Relaxed structures from a DFT study of the gas-phase insertion NbCl5 + SiH2 → Nb(SiH2Cl)Cl4

They can include metastable forms and fragments. Learned potentials proposed many of the starting structures.

A free molecule (5 Cl, 2 H, 1 Nb and 1 Si atoms, singlet), relaxed in ωB97X-D3(BJ):
9
pbc="F F F"
Nb -0.854 0.177 0.653
Cl 0.826 1.335 1.717
Cl -2.248 1.914 0.174
Cl -1.683 -1.38 -0.825
Cl -1.471 -0.966 2.49
Si 1.207 -0.474 -0.685
H 1.219 -1.632 -1.604
H 2.577 -0.161 -0.227
Cl 0.427 1.187 -1.691

The reactants' complex (5 Cl, 2 H, 1 Nb and 1 Si atoms, singlet), relaxed in ωB97X-D3(BJ):
9
pbc="F F F"
Nb -0.705 0.262 0.482
Cl -0.205 2.43 -0.082
Cl -2.778 0.432 -0.382
Cl 1.781 0.032 0.855
Cl -0.75 -2.017 0.383
Cl -0.9 0.535 2.712
Si 1.781 -0.111 -1.4
H 1.639 -1.62 -1.331
H 0.138 0.059 -1.237
